Relaxed surfaces of ZrMoN2 (Pnma)

Miller indices refer to the conventional cell with roughly a = 5.5 Å, b = 3.1 Å, c = 10.6 Å. A slab's termination, or an adsorbate's site, needn't be the most stable one. Unless it was free, the lattice is the bulk crystal's, which may come from another functional.

A (101) slab (12 Mo, 24 N and 12 Zr atoms), relaxed in r2SCAN:
48
Lattice="3.0511 0 0 0 11.8313 0 0 0 30.2763" pbc="T T F"
Zr 0.763 5.195 7.796
N 2.288 6.745 8.161
N 2.288 3.952 8.81
N 2.288 9.885 8.905
Zr 0.763 8.13 9.063
Mo 0.763 11.233 9.568
N 0.763 1.377 9.883
Mo 2.288 5.67 10.15
Mo 0.763 3.422 10.216
N 2.288 7.785 10.741
Mo 2.288 9.903 11.085
Zr 2.288 1.156 11.54
N 0.763 5.269 11.564
N 0.763 11.236 11.655
N 0.763 2.65 12.265
Zr 0.763 7.555 12.387
Zr 2.288 4.234 12.926
N 2.288 9.158 13.135
N 2.288 0.543 13.814
N 2.288 6.484 13.77
Zr 0.763 10.636 13.935
Mo 0.763 1.942 14.324
N 0.763 4.072 14.626
Mo 2.288 8.229 15.058
Mo 0.763 6.178 15.218
N 2.288 10.336 15.65
Mo 2.288 0.634 15.953
Zr 2.288 3.771 16.341
N 0.763 2.034 16.462
N 0.763 7.923 16.507
N 0.763 5.25 17.142
Zr 0.763 10.174 17.351
Zr 2.288 6.853 17.889
N 2.288 11.758 18.011
N 2.288 3.171 18.621
Zr 0.763 1.42 18.737
N 2.288 9.139 18.712
Mo 0.763 4.504 19.192
N 0.763 6.623 19.535
Mo 0.763 8.737 20.126
Mo 2.288 10.985 20.06
N 2.288 1.199 20.393
Mo 2.288 3.174 20.708
Zr 2.288 6.277 21.214
N 0.763 4.522 21.371
N 0.763 10.456 21.466
N 0.763 7.663 22.116
Zr 2.288 9.213 22.48

A (103) slab (16 Mo, 32 N and 16 Zr atoms), relaxed in r2SCAN:
64
Lattice="3.0511 0 0 0 19.5911 0 0 0 26.1811" pbc="T T F"
N 2.288 0.85 7.684
N 2.288 6.642 7.827
Mo 0.763 8.065 7.805
N 2.288 16.334 7.919
Mo 2.288 18.559 8.174
N 0.763 12.445 8.366
Zr 2.288 14.137 8.419
Zr 2.288 10.851 8.715
Zr 0.763 1.771 8.823
N 2.288 3.56 8.792
Zr 0.763 5.191 8.824
Mo 0.763 16.817 9.238
N 0.763 9.254 9.508
N 0.763 18.969 9.47
Mo 2.288 7.778 9.734
N 0.763 14.777 9.92
N 2.288 5.795 10.457
Mo 0.763 12.805 10.601
N 2.288 1.522 10.7
Mo 2.288 3.654 10.948
N 2.288 11.303 10.876
Zr 2.288 18.813 11.172
N 0.763 17.065 11.342
Zr 2.288 15.365 11.526
Zr 0.763 9.798 11.82
N 2.288 8.134 11.902
Zr 0.763 6.399 12.047
Mo 0.763 1.971 12.137
N 0.763 4.1 12.378
N 0.763 13.851 12.461
Mo 2.288 12.352 12.725
N 0.763 19.46 12.709
N 2.288 10.388 13.472
Mo 0.763 17.496 13.456
N 2.288 15.996 13.72
N 2.288 6.156 13.803
Mo 2.288 8.286 14.044
Zr 2.288 3.858 14.134
N 0.763 2.122 14.279
Zr 2.288 0.458 14.361
Zr 0.763 14.483 14.655
N 2.288 12.783 14.839
Zr 0.763 11.035 15.009
Mo 0.763 6.603 15.233
N 0.763 18.544 15.306
N 0.763 8.735 15.482
Mo 2.288 17.042 15.58
N 0.763 4.461 15.724
N 2.288 15.07 16.261
Mo 0.763 2.479 16.447
N 2.288 1.002 16.673
N 2.288 10.879 16.711
Mo 2.288 13.031 16.943
Zr 2.288 5.065 17.357
N 0.763 6.697 17.389
Zr 2.288 8.485 17.358
Zr 0.763 18.997 17.466
Zr 0.763 15.711 17.762
N 2.288 17.403 17.815
Mo 0.763 11.288 18.007
N 0.763 13.514 18.262
Mo 2.288 2.192 18.376
N 0.763 3.615 18.354
N 0.763 9.407 18.498

A (111) slab (16 Mo, 32 N and 16 Zr atoms), relaxed in r2SCAN:
64
Lattice="6.3078 0 0 1.4759 10.7996 0 0 0 25.2994" pbc="T T F"
Zr 1.472 9.508 7.725
N 5.803 8.258 7.861
Mo 4.636 9.865 7.913
Mo 6.995 6.627 8.406
Zr 3.901 7.095 8.369
N 5.79 2.901 8.487
N 2.955 10.756 8.662
N 6.348 10.769 8.735
N 2.422 5.416 8.75
N 5.353 5.524 8.757
Zr 3.963 3.792 9.236
Mo 0.656 4.22 9.348
N 1.883 8.057 9.258
N 2.123 2.599 9.645
Zr 6.346 1.356 9.705
Mo 3.084 0.736 9.853
Zr 6.251 8.896 10.144
Mo 3.181 9.38 10.309
N 4.255 7.586 10.481
Mo 5.607 5.914 10.833
N 4.453 2.076 10.898
Zr 2.337 6.456 10.868
N 3.869 4.751 11.251
N 1.455 10.143 11.288
N 0.967 4.708 11.423
N 4.852 10.153 11.433
Zr 2.459 2.978 11.805
N 6.687 7.385 11.843
Mo 5.521 3.563 11.937
N 0.557 1.889 12.254
Mo 1.631 0.09 12.409
Zr 4.914 0.662 12.552
Zr 4.75 8.156 12.747
Mo 1.725 8.729 12.89
N 2.799 6.929 13.045
Mo 4.143 5.256 13.363
N 2.977 1.434 13.456
Zr 0.897 5.841 13.495
N 2.389 4.11 13.876
N 6.287 9.466 13.866
N 5.795 4.068 14.049
N 3.377 9.475 14.012
Zr 1.019 2.362 14.432
N 5.211 6.742 14.402
Mo 4.057 2.905 14.466
N 5.409 1.233 14.818
Mo 1.651 10.239 14.991
Zr 4.888 10.723 15.155
Mo 6.58 8.083 15.446
Zr 3.318 7.463 15.594
N 1.233 6.219 15.655
N 1.473 0.762 16.041
Mo 2.7 4.598 15.951
Zr 5.701 5.027 16.064
N 4.311 3.294 16.543
N 0.934 3.403 16.549
N 4.792 8.849 16.564
N 1.877 8.862 16.638
N 3.873 5.917 16.813
Zr 5.763 1.724 16.93
Mo 2.669 2.192 16.894
N 3.86 0.56 17.438
Mo 6.503 9.754 17.387
Zr 3.36 10.11 17.575

A (110) slab (16 Mo, 32 N and 16 Zr atoms), relaxed in r2SCAN:
64
Lattice="6.3078 0 0 0 10.4642 0 0 0 26.1516" pbc="T T F"
Zr 0.029 8.953 7.703
Mo 3.202 9.354 7.825
N 4.348 7.766 8.13
N 1.507 10.346 8.334
N 4.91 0.012 8.35
N 1.912 2.498 8.758
Zr 2.436 6.779 8.937
Mo 5.506 6.333 9.07
Zr 0.105 1.447 9.249
Mo 3.106 1.011 9.274
N 0.413 7.937 9.541
N 3.87 5.297 9.676
N 0.933 5.302 9.763
N 4.554 2.503 9.951
Zr 4.791 8.966 10.207
Zr 2.433 3.702 10.331
Mo 1.738 9.467 10.261
Mo 5.488 4.253 10.585
N 2.783 7.762 10.862
N 0.001 0.019 10.987
N 3.399 0.024 11.16
N 0.561 2.695 11.282
Zr 0.857 6.788 11.509
Mo 4.108 6.241 11.601
Mo 1.644 1.007 11.941
Zr 4.89 1.61 11.94
N 5.207 7.923 12.217
N 2.38 5.255 12.319
N 5.79 5.212 12.467
N 2.974 2.563 12.634
Zr 3.281 8.915 12.913
Mo 0.255 9.486 12.919
Zr 1.015 3.683 13.238
Mo 4.041 4.254 13.232
N 1.322 7.795 13.518
N 4.814 10.444 13.684
N 1.916 0.023 13.833
N 5.397 2.691 13.934
Mo 2.652 6.239 14.211
Zr 5.714 6.842 14.212
Mo 0.188 1.009 14.551
Zr 3.439 1.556 14.642
N 3.735 7.927 14.869
N 0.897 5.256 14.992
N 4.296 5.251 15.164
N 1.513 2.53 15.289
Mo 5.116 9.485 15.567
Zr 1.863 8.934 15.821
Zr 5.813 3.734 15.945
Mo 2.558 4.235 15.891
N 6.05 7.735 16.2
N 3.363 0.069 16.388
N 0.426 0.065 16.475
N 3.883 2.705 16.61
Mo 1.191 6.243 16.878
Zr 4.191 6.679 16.903
Mo 5.098 1.101 17.082
Zr 1.86 1.547 17.215
N 2.384 7.73 17.394
N 2.789 5.113 17.818
N 5.694 5.244 17.801
N 6.256 2.534 18.022
Mo 1.095 4.122 18.327
Zr 4.267 3.721 18.449

A (112) slab (20 Mo, 40 N and 20 Zr atoms), relaxed in r2SCAN:
80
Lattice="6.3078 0 0 2.9517 11.7484 0 0 0 26.764" pbc="T T F"
N 2.774 3.597 7.658
N 3.848 6.55 7.789
N 0.98 0.248 8.344
Zr 2.91 1.654 8.337
Mo 5.135 10.221 8.539
N 6.834 8.95 8.577
N 3.47 9.073 8.607
Zr 8.337 10.738 8.598
Mo 6.114 1.915 8.744
Mo 1.159 4.084 8.683
Zr 4.309 4.74 8.666
Zr 2.058 7.285 8.714
N 6.504 5.891 8.776
Mo 5.073 7.624 8.886
N 6.34 11.404 9.651
N 4.387 2.466 9.762
N 1.514 2.441 9.919
N 2.575 5.218 10.001
Zr 1.433 0.283 10.674
Mo 3.756 8.972 10.703
N 8.722 10.71 10.738
N 2.005 7.755 10.886
Zr 6.785 9.499 10.883
Mo 4.626 0.729 11.003
Zr 6.897 5.862 11.035
N 5.423 7.663 11.032
Mo 6.041 2.927 11.05
Zr 3.04 3.461 11.33
N 4.975 4.714 11.286
Mo 3.669 6.446 11.289
N 4.823 10.198 12.024
N 2.92 1.262 12.133
N 6.331 1.208 12.273
N 1.083 3.997 12.396
Mo 2.247 7.72 13.033
Zr 2.891 10.736 13.047
N 7.237 9.469 13.141
N 6.824 6.515 13.318
Zr 5.313 8.284 13.289
Mo 4.607 1.686 13.408
N 3.911 6.447 13.446
Mo 6.129 11.276 13.356
Zr 5.423 4.679 13.475
N 3.499 3.493 13.623
Zr 1.537 2.227 13.717
Mo 2.18 5.243 13.731
N 3.345 8.966 14.368
N 1.453 0.006 14.491
N 7.816 11.7 14.631
N 5.912 2.764 14.74
Zr 7.695 9.502 15.434
Mo 7.066 6.517 15.475
N 5.761 8.248 15.479
N 5.312 5.3 15.732
Zr 3.839 7.1 15.729
Mo 4.694 10.036 15.714
Mo 3.157 0.485 15.761
Zr 3.95 3.463 15.881
N 2.422 5.208 15.878
N 2.014 2.252 16.026
Zr 6.351 0.931 16.09
Mo 6.979 3.991 16.062
N 8.16 7.745 16.763
N 2.914 10.522 16.845
N 6.349 10.496 17.002
N 4.395 1.559 17.113
Mo 5.662 5.338 17.878
N 4.232 7.072 17.988
Mo 4.622 11.047 18.02
Zr 2.37 5.677 18.05
Zr 6.427 8.222 18.098
Mo 3.269 8.878 18.081
Zr 2.399 2.224 18.166
Mo 5.601 2.742 18.225
N 7.265 3.889 18.157
N 3.902 4.012 18.187
N 0.496 0.966 18.42
Zr 7.825 11.309 18.427
N 6.888 6.413 18.975
N 7.961 9.366 19.106

A (102) slab (12 Mo, 24 N and 12 Zr atoms), relaxed in r2SCAN with the first 18 atoms held:
48
Lattice="3.0511 0 0 0 15.2123 0 0 0 26.1183" pbc="T T F"
N 0.763 4.479 11.023
N 2.288 0.894 11.298
Mo 0.763 2.388 11.377
N 0.763 8.716 11.503
Zr 0.763 11.058 11.528
N 2.288 12.805 11.705
Zr 0.763 14.469 11.941
Zr 2.288 4.75 12.758
N 0.763 6.414 12.994
Zr 2.288 8.161 13.172
N 2.288 10.503 13.197
Mo 2.288 1.619 13.323
N 0.763 3.113 13.402
N 2.288 14.74 13.676
Mo 2.288 12.565 13.812
Mo 0.763 10.662 14.685
N 0.763 8.486 14.821
N 2.288 4.901 15.095
N 2.288 12.023 7.422
Mo 0.763 13.424 7.659
N 0.763 4.944 7.846
N 2.288 8.754 7.827
Zr 0.763 7.002 7.978
Zr 0.763 10.397 8.138
Zr 2.288 4.185 9.05
Zr 2.288 0.781 9.106
N 0.763 2.314 9.116
N 2.288 6.536 9.492
Mo 2.288 12.814 9.511
N 0.763 14.305 9.552
N 2.288 10.743 9.853
Mo 2.288 8.586 10.028
Mo 0.763 6.638 10.934
Mo 0.763 6.37 15.182
N 0.763 12.709 15.32
Zr 0.763 15.079 15.334
N 2.288 1.627 15.473
Zr 0.763 3.324 15.716
Zr 2.288 8.744 16.518
N 0.763 10.352 16.826
N 2.288 14.615 16.922
Mo 2.288 5.601 17.06
Zr 2.288 12.096 17.073
N 0.763 7.106 17.222
N 2.288 3.59 17.441
Mo 2.288 1.616 17.526
Mo 0.763 14.678 18.224
N 0.763 12.791 18.392

A (011) slab (16 Mo, 32 N and 16 Zr atoms), relaxed in r2SCAN:
64
Lattice="5.5208 0 0 0 10.9 0 0 0 26.144" pbc="T T F"
Zr 2.983 5.277 7.689
Zr 5.298 10.727 7.689
N 1.347 1.071 7.931
N 1.413 6.521 7.931
Mo 3.097 2.034 8.447
Mo 5.184 7.484 8.447
N 4.59 3.576 8.647
N 3.691 9.026 8.647
N 1.936 3.782 8.694
N 0.824 9.231 8.694
Mo 0.297 5.108 9.122
Mo 2.463 10.558 9.122
N 4.358 0.701 9.427
N 3.923 6.151 9.427
Zr 0.509 2.234 9.693
Zr 2.252 7.684 9.693
Zr 3.238 4.191 10.465
Zr 5.043 9.641 10.465
N 1.26 0.225 10.872
N 1.5 5.675 10.872
Mo 3.164 1.142 11.159
Mo 5.117 6.592 11.159
N 4.668 2.666 11.611
N 1.898 2.787 11.633
N 3.613 8.116 11.611
N 0.862 8.237 11.633
Mo 0.379 4.3 12.072
Mo 2.381 9.75 12.072
N 3.988 5.255 12.363
N 4.293 10.705 12.363
Zr 0.511 1.32 12.744
Zr 2.249 6.77 12.744
Zr 3.272 3.276 13.4
Zr 5.009 8.726 13.4
N 1.533 4.791 13.781
N 1.228 10.241 13.781
Mo 3.14 0.296 14.072
Mo 5.141 5.746 14.072
N 4.659 1.809 14.511
N 1.908 1.93 14.533
N 3.622 7.259 14.511
N 0.853 7.38 14.533
Mo 0.404 3.454 14.985
Mo 2.357 8.903 14.985
N 4.021 4.371 15.272
N 4.26 9.821 15.272
Zr 0.478 0.405 15.679
Zr 2.283 5.855 15.679
Zr 3.269 2.362 16.451
Zr 5.012 7.812 16.451
N 1.598 3.895 16.717
N 1.163 9.345 16.717
Mo 5.223 4.938 17.022
Mo 3.058 10.388 17.022
N 4.696 0.814 17.45
N 1.83 1.02 17.497
N 3.585 6.264 17.45
N 0.93 6.47 17.497
Mo 0.336 2.561 17.697
Mo 2.424 8.011 17.697
N 4.108 3.525 18.213
N 4.173 8.975 18.213
Zr 2.538 4.768 18.455
Zr 0.223 10.218 18.455

A (012) slab (16 Mo, 32 N and 16 Zr atoms), relaxed in r2SCAN:
64
Lattice="5.5208 0 0 0 12.1135 0 0 0 25.5426" pbc="T T F"
N 4.362 4.181 7.705
N 1.55 7.293 7.727
Zr 5.098 2.33 8.208
Zr 0.412 5.531 8.336
Mo 5.133 11.237 8.27
Mo 0.42 8.684 8.433
N 3.692 0.525 8.658
N 0.924 0.436 8.837
N 1.335 3.483 8.754
N 4.022 9.579 8.791
Zr 3.116 7.541 9.209
Mo 3.155 4.243 9.344
Zr 2.397 10.94 9.487
Mo 2.395 1.789 9.658
N 1.869 5.726 10.13
N 4.638 5.719 10.063
N 1.526 8.756 10.123
N 4.322 2.714 10.176
Zr 5.062 0.601 10.729
Mo 5.132 9.613 10.676
Zr 0.51 4.049 10.967
Mo 0.371 7.136 10.982
N 3.98 7.999 11.424
N 3.61 10.95 11.424
N 1.223 1.93 11.48
N 0.866 11.07 11.51
Zr 3.27 5.844 11.901
Mo 3.15 2.756 11.968
Zr 2.26 9.358 12.211
Mo 2.367 0.294 12.271
N 4.646 4.129 12.745
N 1.522 7.209 12.738
N 4.282 1.153 12.804
N 1.885 4.233 12.798
Mo 5.128 8.068 13.272
Zr 5.02 11.118 13.331
Zr 0.509 2.519 13.642
Mo 0.389 5.606 13.575
N 3.627 9.406 14.032
N 1.22 0.364 14.119
N 3.984 6.432 14.063
N 0.849 9.526 14.119
Mo 3.131 1.226 14.56
Zr 3.27 4.314 14.576
Zr 2.301 7.761 14.813
Mo 2.372 10.863 14.867
N 4.63 2.636 15.413
N 1.562 5.648 15.367
N 4.286 11.72 15.42
N 1.878 2.643 15.48
Mo 5.155 6.573 15.885
Zr 5.157 9.535 16.056
Mo 0.395 4.119 16.198
Zr 0.356 0.821 16.334
N 3.684 7.927 16.705
N 4.095 4.879 16.789
N 1.262 10.896 16.751
N 0.932 7.837 16.885
Mo 3.181 11.791 17.109
Zr 3.172 2.832 17.206
Zr 2.338 6.032 17.334
Mo 2.373 9.239 17.273
N 4.31 1.069 17.816
N 1.602 4.181 17.837

A (212) slab (24 Mo, 48 N and 24 Zr atoms), relaxed in r2SCAN:
96
Lattice="8.229 0 0 -3.7038 11.2366 0 0 0 25.6534" pbc="T T F"
N 3.674 7.941 7.631
Zr 0.657 4.23 7.712
N 5.14 2.338 7.794
N 2.68 5.059 7.842
Mo 1.901 7.11 7.801
N -1.446 5.011 7.956
Zr -3.011 9.486 7.967
N -0.98 10.591 8.044
Mo 1.816 1.265 8.077
Mo 3.473 3.146 8.249
Zr 4.79 6.164 8.337
N 3.157 10.676 8.258
N 0.013 2.162 8.383
N -1.877 7.734 8.44
Zr 4.981 0.315 8.46
Mo -0.079 8.678 8.69
Zr 6.445 3.335 9.218
Mo -0.656 6.271 9.377
Zr 2.883 8.93 9.648
N 3.093 1.662 9.657
N 1.246 7.262 9.663
Mo 7.79 0.542 9.779
N 4.499 4.323 9.808
N 0.427 4.445 9.882
N 4.983 9.83 10.056
N 0.858 9.972 10.09
Mo 1.194 2.509 10.164
Zr 2.469 5.33 10.202
N 5.888 1.314 10.312
N 4.11 6.974 10.334
Zr -1.167 10.89 10.456
Mo -2.278 7.937 10.597
Mo 5.355 5.518 11.311
Zr 4.297 2.648 11.37
N 0.872 0.909 11.513
N -0.972 6.503 11.487
Zr 0.664 8.184 11.607
N 2.24 3.552 11.747
Mo 1.835 11.014 11.711
N 6.344 3.646 11.775
Mo 7.205 1.729 12.001
N 2.699 9.091 11.973
N -1.402 9.211 12.024
Zr 0.145 4.591 12.096
N 1.818 6.22 12.238
N 3.653 0.598 12.255
Mo 3.716 7.191 12.425
Zr 4.762 10.092 12.366
Mo 3.072 4.791 13.228
Zr 2.026 1.891 13.287
N 6.839 0.148 13.398
N 4.97 5.762 13.415
N -0.039 2.772 13.629
Zr -1.586 7.392 13.557
N 4.089 2.892 13.68
Mo -0.417 10.254 13.652
Mo 4.953 0.969 13.942
N 0.443 8.337 13.879
N 4.548 8.431 13.907
Zr 6.124 3.798 14.046
N -2.313 11.073 14.141
N -0.469 5.48 14.167
Mo 1.433 6.464 14.342
Zr 2.491 9.334 14.284
Mo 0.837 4.046 15.056
Zr -0.274 1.093 15.197
N 2.678 5.009 15.32
N 0.9 10.668 15.342
Zr 4.319 6.653 15.451
Mo -2.635 9.473 15.489
N 5.929 2.01 15.564
N 1.805 2.152 15.597
N -1.868 7.537 15.771
N 2.289 7.659 15.845
Mo 2.702 0.204 15.875
Zr 3.905 3.052 16.005
N 5.542 4.72 15.991
N 3.694 10.32 15.997
Mo -0.786 5.712 16.277
Zr 0.342 8.647 16.435
Mo 6.867 3.304 16.963
Zr 5.511 0.431 17.193
N 0.436 4.248 17.213
Zr 1.997 5.818 17.316
N -1.455 9.82 17.271
N 3.631 1.306 17.396
Mo 3.315 8.837 17.405
N 7.768 1.391 17.609
Mo -3.257 10.718 17.576
Zr 1.57 2.497 17.686
N 0.004 6.972 17.697
N 4.108 6.923 17.811
Mo 4.887 4.872 17.852
Zr -2.098 7.752 17.942
N 1.648 9.644 17.86
N 3.114 4.042 18.023

A (101) slab (24 Mo, 48 N and 24 Zr atoms), relaxed in r2SCAN:
96
Lattice="6.1023 0 0 0 11.8313 0 0 0 30.2763" pbc="T T F"
Zr 3.887 5.312 7.774
N 5.276 6.773 8.236
N 2.391 6.742 8.258
Zr 2.311 1.842 8.523
N 2.331 3.918 8.825
N 5.231 3.971 8.882
N 2.282 9.791 8.896
N 5.346 9.845 8.874
Zr 0.78 8.029 9.014
Zr 3.82 8.149 9.094
Mo 0.773 11.125 9.469
Mo 3.803 11.149 9.471
N 0.784 1.448 9.8
N 3.795 1.434 9.841
Mo 2.29 5.651 10.081
Mo 5.321 5.697 10.115
Mo 0.657 3.601 10.246
Mo 3.852 3.547 10.358
N 2.277 7.761 10.769
N 5.356 7.798 10.763
Mo 2.29 9.877 11.074
Mo 5.342 9.869 11.087
Zr 5.345 1.165 11.482
Zr 2.286 1.173 11.565
N 0.764 5.313 11.57
N 3.801 5.356 11.561
N 0.761 11.265 11.588
N 3.817 11.251 11.595
N 0.749 2.687 12.251
N 3.82 2.672 12.29
Zr 0.762 7.551 12.39
Zr 3.814 7.554 12.399
Zr 2.283 4.267 12.959
Zr 5.345 4.262 12.959
N 2.286 9.164 13.131
N 5.342 9.16 13.14
N 2.288 0.562 13.808
N 5.34 0.565 13.784
N 2.289 6.483 13.782
N 5.337 6.483 13.779
Zr 0.763 10.651 13.911
Zr 3.816 10.654 13.91
Mo 0.756 1.959 14.328
Mo 3.826 1.969 14.332
N 0.767 4.067 14.642
N 3.809 4.068 14.648
Mo 5.333 8.242 15.045
Mo 2.295 8.233 15.05
Mo 0.756 6.174 15.226
Mo 3.82 6.165 15.231
N 2.284 10.34 15.634
N 5.344 10.34 15.629
Mo 2.296 0.617 15.948
Mo 5.328 0.607 15.944
Zr 2.288 3.756 16.365
Zr 5.338 3.753 16.366
N 0.763 2.014 16.468
N 3.813 2.011 16.493
N 0.762 7.924 16.494
N 3.816 7.925 16.498
N 0.765 5.244 17.145
N 3.811 5.247 17.137
Zr 0.768 10.14 17.318
Zr 3.809 10.145 17.317
Zr 2.289 6.856 17.886
Zr 5.339 6.854 17.878
N 2.303 11.72 18.026
N 5.333 11.735 17.987
Zr 0.766 1.403 18.712
N 2.29 3.142 18.688
N 5.336 3.157 18.681
N 2.287 9.094 18.706
N 5.353 9.051 18.716
Zr 3.808 1.411 18.795
Mo 0.761 4.531 19.203
Mo 3.812 4.539 19.189
N 0.774 6.646 19.507
N 3.797 6.609 19.513
Mo 5.302 10.861 19.918
Mo 2.394 10.807 20.03
Mo 3.832 8.71 20.161
Mo 0.761 8.757 20.195
N 5.359 1.142 20.435
N 2.268 1.128 20.476
Mo 2.278 3.282 20.807
Mo 5.35 3.259 20.805
Zr 5.334 6.259 21.182
Zr 2.271 6.379 21.262
N 0.769 4.617 21.381
N 3.808 4.563 21.402
N 3.922 10.436 21.394
N 0.72 10.489 21.452
Zr 0.74 0.735 21.753
N 3.877 7.634 22.041
N 0.661 7.665 22.019
Zr 5.266 9.096 22.503
